Relaxed structures: amorphous Si42La36Al22 oxide

A learned potential made each cell by melting and quenching, and set its density. DFT then relaxed only the atoms.

A cell of the glass (Al7La11O51Si12), relaxed in r2SCAN:
81
Lattice="10.5132 0 0 0 10.5132 0 0 0 10.5132" pbc="T T T"
O 2.554 4.825 0.251
O 8.407 4.577 0.411
O 4.395 1.282 0.523
La 2.151 2.016 0.594
Si 9.102 1.04 1.087
O 5.874 5.098 1.131
La 9.235 7.063 1.092
O 1.441 10.016 1.164
O 5.356 7.674 1.307
O 10.397 1.91 1.535
O 0.469 5.61 1.649
O 9.339 10 1.605
Si 1.968 5.006 1.776
La 4.043 9.472 1.751
O 7.925 1.651 2.089
Al 6.051 6.437 2.294
Si 0.293 9.68 2.315
O 1.797 3.545 2.449
O 3.051 5.888 2.57
O 0.16 8.09 2.561
La 9.754 3.884 2.731
O 7.665 6.916 2.774
O 3.272 0.913 3.071
O 5.593 2.153 3.326
Si 7.191 2.092 3.474
O 3.117 8.227 3.659
O 5.475 10.052 3.669
O 0.592 10.338 3.724
O 7.621 3.615 3.825
Si 4.669 0.935 3.915
O 5.201 6.374 3.888
Si 3.575 6.711 3.889
O 7.577 1.088 4.722
O 10.2 5.631 4.67
La 1.699 1.554 4.798
O 10.382 3.039 4.82
La 7.156 8.531 4.752
La 0.765 7.94 4.959
O 2.85 6.257 5.271
O 4.234 1.284 5.411
O 9.146 8.938 5.628
Si 10.271 4.413 5.745
La 6.496 4.611 5.656
O 4.155 3.995 6.238
Si 7.273 1.15 6.357
O 6.907 6.717 6.419
O 1.36 10.078 6.422
O 1.148 4.404 6.61
Al 2.787 5.05 6.557
O 6.254 2.366 6.689
O 8.955 4.316 6.724
O 6.673 10.155 6.723
Al 4.312 2.34 6.911
O 8.678 1.349 7.141
O 2.543 1.7 7.113
O 0.418 7.555 7.287
Si 2.424 0.137 7.545
La 9.682 9.843 7.633
O 3.855 9.926 7.668
Al 7.071 6.887 8.148
Al 5.54 9.729 8.104
O 2.879 5.525 8.252
Si 10.288 7.055 8.632
O 5.857 8.065 8.606
O 4.407 2.446 8.691
O 8.669 7.36 8.712
La 9.259 3.155 8.823
O 1.577 10.487 8.966
O 6.618 5.413 9.127
Al 1.638 4.706 9.192
O 0.098 5.597 9.197
O 6.069 0.406 9.253
O 0.976 3.1 9.382
Si 5.344 1.743 9.794
O 0.194 8.174 9.81
La 4.349 6.55 9.934
O 8.946 1.09 10.016
Al 1.6 9.163 10.114
O 6.499 2.918 10.162
O 3.073 8.342 10.329
Si 6.842 4.473 10.507

A cell of the glass (Al6La10O50Si13), relaxed in r2SCAN:
79
Lattice="10.427 0 0 0 10.427 0 0 0 10.427" pbc="T T T"
O 1.56 2.162 0.195
O 8.727 5.484 0.288
Si 9.892 6.567 0.287
Si 1.131 0.64 0.414
O 5.574 5.943 0.608
Si 3.965 5.659 0.715
O 9.995 0.498 0.802
Al 8.256 0.965 0.913
La 7.172 4.112 1.12
O 3.53 4.157 1.18
La 6.071 8.421 1.191
O 7.72 9.84 1.52
O 9.992 7.379 1.691
O 1.935 10.342 1.651
O 3.474 6.667 1.9
O 7.359 1.987 2.058
O 4.522 9.756 2.396
O 3.757 1.716 2.557
Al 3.019 3.262 2.609
Si 3.183 0.186 2.717
O 1.28 3.424 2.799
La 1.239 6.248 2.882
La 9.838 9.482 3.026
O 9.196 3.942 3.27
O 6.581 7.716 3.363
O 6.642 4.606 3.49
O 10.012 1.363 3.63
Si 0.003 2.897 3.633
La 6.117 1.103 3.77
O 1.253 8.239 3.837
O 3.662 4.084 4.072
La 4.923 6.325 4.119
O 2.624 0.093 4.215
Si 7.896 4.043 4.357
O 7.652 10.07 4.711
O 7.64 2.54 4.921
Al 7.289 8.352 4.852
O 1.347 5.53 4.999
O 8.936 7.727 4.993
Al 2.012 9.189 5.192
O 0.284 3.124 5.268
O 3.53 8.109 5.361
O 8.353 4.996 5.553
O 0.085 9.713 5.563
Si 3.958 3.774 5.664
O 4.659 2.336 5.784
Si 1.101 4.355 6.001
O 6.031 7.752 6.01
La 9.19 1.229 6.189
O 4.832 5.026 6.203
Si 9.847 8.345 6.179
O 4.997 10.126 6.379
Si 4.64 8.572 6.471
O 2.552 3.791 6.567
O 0.563 7.48 6.881
O 2.191 9.717 7.021
Al 4.817 1.231 7.162
Al 8.919 4.835 7.171
O 0.273 4.673 7.377
O 8.769 8.83 7.373
O 0.742 1.571 7.701
O 8.397 3.244 7.719
O 6.387 1.534 7.856
O 8.197 6.247 7.916
O 4.21 7.939 7.914
Si 1.961 0.575 7.99
O 3.369 1.396 8.174
La 5.687 6.047 8.317
Si 8.371 7.748 8.558
La 1.896 7.753 8.641
Si 7.201 2.653 8.668
La 1.829 3.785 9.211
O 6.287 3.884 9.201
O 6.977 8.01 9.299
O 9.688 7.728 9.537
O 1.595 10.206 9.472
O 3.455 5.784 9.572
O 7.929 1.975 9.951
O 0.917 5.911 10.347

A cell of the glass (Al7La11O51Si12), relaxed in r2SCAN:
81
Lattice="10.5132 0 0 0 10.5132 0 0 0 10.5132" pbc="T T T"
O 4.154 8.362 0.321
O 6.719 8.587 0.305
O 9.545 0.618 0.42
Si 1.025 3.459 0.437
O 1.438 5.027 0.502
Si 8.223 8.022 0.49
O 5.38 0.566 0.631
La 5.519 6.161 0.892
O 1.687 7.543 1.1
O 5.125 3.459 1.16
Si 1.831 5.994 1.739
La 0.237 9.526 1.832
La 8.889 2.53 1.879
O 0.891 2.714 1.866
O 8.789 8.062 1.993
O 7.275 4.597 2.072
O 3.39 5.876 2.135
Si 6.102 3.569 2.475
O 6.682 2.085 2.812
O 0.779 5.699 2.908
O 5.853 7.072 2.879
La 5.248 0.133 3.052
O 9.694 0.632 3.365
O 1.907 10.027 3.592
O 5.351 4.122 3.795
O 7.314 9.969 4.032
La 1.415 1.8 4.149
O 9.475 3.492 4.057
La 7.782 7.395 4.146
Al 0.013 4.889 4.235
O 3.862 1.692 4.3
La 4.182 6.403 4.352
O 4.205 9.042 4.468
Si 8.835 10.326 4.489
O 2.069 7.539 4.633
O 9.611 8.918 4.769
Si 2.604 9.077 4.751
Al 4.773 2.993 5.033
O 9.556 5.99 5.179
O 1.246 4.068 5.27
O 3.771 4.289 5.73
O 6.546 5.895 5.847
O 8.724 0.633 5.894
La 7.953 3.858 5.925
O 6.101 2.393 6
O 6.623 8.405 6.295
O 2.206 9.47 6.296
O 0.976 1.382 6.363
Si 2.323 4.3 6.439
La 0.323 7.608 6.445
Si 6.054 7.037 6.922
La 6.427 0.138 7.016
O 4.435 6.962 7.008
Al 9.937 1.165 7.062
O 1.985 5.741 7.105
O 9.042 2.515 7.67
O 2.535 3.213 7.65
O 9.197 7.104 7.929
La 2.402 0.307 8.16
Al 3.241 6.41 8.156
O 10.346 0.035 8.384
O 8.129 4.726 8.416
O 6.567 6.778 8.452
O 4.76 10.023 8.579
Si 8.12 6.297 8.756
O 7.767 0.015 8.86
O 2.4 7.689 8.979
O 4.625 2.492 9.107
Si 3.364 3.485 9.068
Al 8.648 3.247 9.207
O 3.753 5.063 9.2
Si 9.198 10.336 9.56
O 2.243 2.809 10.07
O 9.369 8.792 10.131
O 7.388 2.616 10.236
Al 5.36 9.59 10.184
O 10.062 3.4 10.258
O 8.16 6.492 10.401
Si 2.567 8.357 10.445
O 1.92 9.83 10.435
Al 5.696 2.209 10.501

A cell of the glass (Al6La10O50Si13), relaxed in r2SCAN:
79
Lattice="10.427 0 0 0 10.427 0 0 0 10.427" pbc="T T T"
La 9.989 3.358 0.244
Si 6.868 4.35 0.173
O 6.802 0.656 0.332
O 9.492 6.83 0.279
O 8.808 9.375 0.272
Al 0.79 6.649 0.447
O 4.053 7.246 0.503
La 3.447 2.542 0.585
O 9.462 1.186 0.91
O 6.98 7.687 0.889
O 5.485 4.035 1.006
Si 8.185 0.24 1.082
La 1.088 10.076 1.128
O 8.001 4.65 1.323
Al 5.376 7.59 1.506
O 3.747 0.558 1.59
O 1.328 2.122 1.922
O 1.026 6.68 2.228
O 7.843 0.199 2.699
Al 5.342 4.613 2.663
O 10.134 8.918 2.714
O 9.984 3.78 2.794
O 5.337 6.349 2.839
O 5.015 8.877 2.779
O 3.771 3.885 3.038
Si 3.938 10.137 2.965
Al 8.554 4.822 3.102
Si 10.282 7.393 3.138
O 2.442 9.415 3.136
O 8.862 6.583 3.24
Si 0.537 2.58 3.253
O 6.735 4.126 3.625
La 3.072 7.06 3.731
O 10.07 1.326 3.905
Si 8.528 0.75 4.09
O 4.165 0.512 4.344
O 1.664 2.886 4.402
Si 3.082 3.72 4.535
O 0.609 7.253 4.634
La 7.054 8.026 4.562
O 7.576 1.932 4.741
O 8.675 4.466 4.991
Si 7.367 3.539 5.056
O 2.898 5.213 5.138
O 8.449 9.975 5.151
La 1.784 10.306 5.511
O 4.09 3.051 5.589
O 3.358 8.412 5.676
O 5.389 6.772 6.146
O 8.784 7.38 6.078
Si 0.008 7.329 6.175
O 5.832 9.265 6.269
O 6.587 3.715 6.445
La 5.219 1.178 6.474
Si 4.652 8.174 6.666
O 0.451 8.782 6.729
O 0.389 6.111 7.145
O 2.968 0.98 7.234
La 4.369 4.824 7.219
O 0.419 1.09 7.343
La 8.318 5.458 7.619
La 8.875 9.796 7.585
O 2.052 3.399 7.921
Si 1.738 1.765 8.041
O 7.189 0.966 8.12
O 4.202 8.229 8.204
Al 1.197 4.962 8.393
O 2.807 5.931 8.453
O 9.908 4.229 8.568
O 8.111 7.847 8.748
O 5.07 2.114 9.183
O 6.63 5.291 9.331
Al 3.198 7.411 9.419
Si 6.594 1.647 9.456
O 1.724 1.497 9.675
O 7.491 2.955 9.926
O 1.632 8.03 10.137
O 1.23 5.059 10.281
Si 8.271 7.824 10.363

A cell of the glass (Al7La11O51Si12), relaxed in r2SCAN:
81
Lattice="10.5132 0 0 0 10.5132 0 0 0 10.5132" pbc="T T T"
O 9.796 0.399 0.045
Al 7.16 6.144 0.006
La 5.143 2.197 0.12
O 3.89 4.674 0.242
O 8.767 5.274 0.348
O 2.609 1.864 0.549
O 0.42 8.317 0.852
O 5.726 6.499 0.993
Si 1.604 7.2 0.961
Si 4.915 5.136 1.496
O 0.784 5.842 1.459
O 6.147 4.066 1.649
La 5.831 9.027 1.603
Si 9.812 5.126 1.655
La 8.649 1.299 1.761
O 10.083 3.546 1.782
O 2.751 7.721 1.925
O 7.884 9.655 2.025
O 5.391 1.108 2.18
La 2.106 3.53 2.357
O 4 5.001 2.788
O 8.998 5.906 2.807
O 3.994 9.796 3.219
La 9.46 8.408 3.255
Si 4.44 0.848 3.507
Al 2.857 8.462 3.49
O 6.501 7.573 3.565
O 9.72 0.279 3.732
O 3.14 1.812 3.696
La 7.122 4.832 3.945
O 1.194 4.609 4.207
O 1.286 8.537 4.225
O 3.89 7.315 4.345
O 9.616 2.711 4.642
Si 5.455 7.45 4.781
O 5.344 0.961 4.85
Si 9.599 1.144 5.09
Al 10.418 4.124 5.279
O 5.828 6.034 5.53
O 9.288 8.015 5.514
O 6.771 3.257 5.614
O 9.065 5.274 5.638
La 2.655 5.69 5.827
O 8.203 0.86 5.889
Al 6.588 1.534 5.895
O 5.44 8.66 5.865
O 3.886 3.764 6.124
O 0.204 0.79 6.233
O 3.151 10.16 6.216
La 2.694 1.923 6.273
Si 9.446 6.671 6.402
La 1.02 8.953 6.504
O 0.946 3.777 6.677
O 0.49 6.593 6.823
Si 4.114 8.986 6.776
O 3.069 7.782 6.954
La 5.692 4.505 7.285
O 6.274 1.199 7.674
O 8.44 6.937 7.703
O 3.773 5.467 8.237
O 4.803 9.403 8.183
O 7.495 9.525 8.191
La 9.101 1.123 8.404
Al 0.605 3.645 8.379
O 9.379 3.563 8.54
Si 6.068 10.314 8.529
O 3.582 1.665 8.698
O 0.985 1.953 8.743
Si 8.382 8.234 8.691
O 9.881 8.921 8.752
O 6.803 4.842 9.39
O 1.597 4.489 9.48
Si 2.257 1.282 9.58
Si 2.914 5.397 9.566
O 1.815 10.209 9.552
Al 8.245 3.902 9.795
O 5.992 0.05 10.119
O 2.376 6.845 10.092
O 7.677 7.736 10.059
Al 0.314 9.568 10.159
O 7.728 2.321 10.272

A cell of the glass (Al6La10O48Si12), relaxed in r2SCAN:
76
Lattice="10.2979 0 0 0 10.2979 0 0 0 10.2979" pbc="T T T"
O 4.702 1.62 0.013
O 0.556 1.858 0.443
O 4.528 8.898 0.379
O 9.438 5.863 0.562
Si 3.401 4.644 0.847
O 4.132 6.058 0.869
O 8.083 8.056 1.081
Si 5.186 2.203 1.486
O 6.815 2.407 1.468
O 4.324 3.557 1.6
O 1.968 4.676 1.626
Si 8.593 6.595 1.729
Si 0.707 1.236 1.94
O 7.251 5.697 2.079
O 1.39 10.068 2.172
La 3.685 9.468 2.469
O 4.774 1.142 2.627
O 9.505 1.138 2.577
O 1.69 2.265 2.801
Si 1.503 3.871 2.951
O 9.426 6.862 3.123
O 10.219 4.142 3.166
Si 6.56 5.154 3.598
O 5.904 3.68 3.717
La 7.706 2.109 3.868
La 9.748 9.328 3.941
O 7.46 9.862 3.899
O 5.592 6.319 4.054
O 2.388 4.426 4.21
Al 9.535 5.376 4.155
O 7.927 4.914 4.474
O 4.834 9.164 4.541
Si 6.266 9.753 5.006
O 1.196 10.044 5.335
O 9.42 1.338 5.461
Al 1.962 5.54 5.505
O 6.245 1.01 5.588
La 4.175 2.906 5.597
O 2.347 7.236 5.55
O 0.169 5.364 5.667
La 4.815 7.062 6.031
Si 0.623 1.083 6.087
O 1.778 2.182 6.262
O 9.316 8.524 6.319
O 6.741 8.765 6.253
O 5.691 4.161 6.667
O 2.954 4.956 6.828
O 6.937 6.271 7.164
Al 8.131 7.556 7.223
O 8.34 3.911 7.284
Al 9.804 4.825 7.263
La 1.247 8.504 7.31
La 7.998 0.337 7.391
O 0.233 0.604 7.643
Si 6.902 4.652 7.594
O 4.18 2.05 7.798
O 9.444 6.414 7.989
O 0.694 4.072 8.294
O 4.477 7.722 8.349
Al 2.217 5.02 8.42
O 5.407 10.163 8.519
O 6.817 1.994 8.637
O 2.784 9.798 8.729
Si 5.298 1.478 8.795
La 1.996 1.853 8.803
O 7.737 8.392 8.782
O 1.641 6.57 8.943
Si 4.226 9.15 9.095
O 6.745 4.687 9.223
Al 0.012 6.647 9.545
O 3.095 4.126 9.626
O 10.151 8.392 9.776
O 8.491 0.229 9.984
Si 8.652 8.942 10.04
La 5.91 6.712 10.052
La 8.449 2.654 10.246
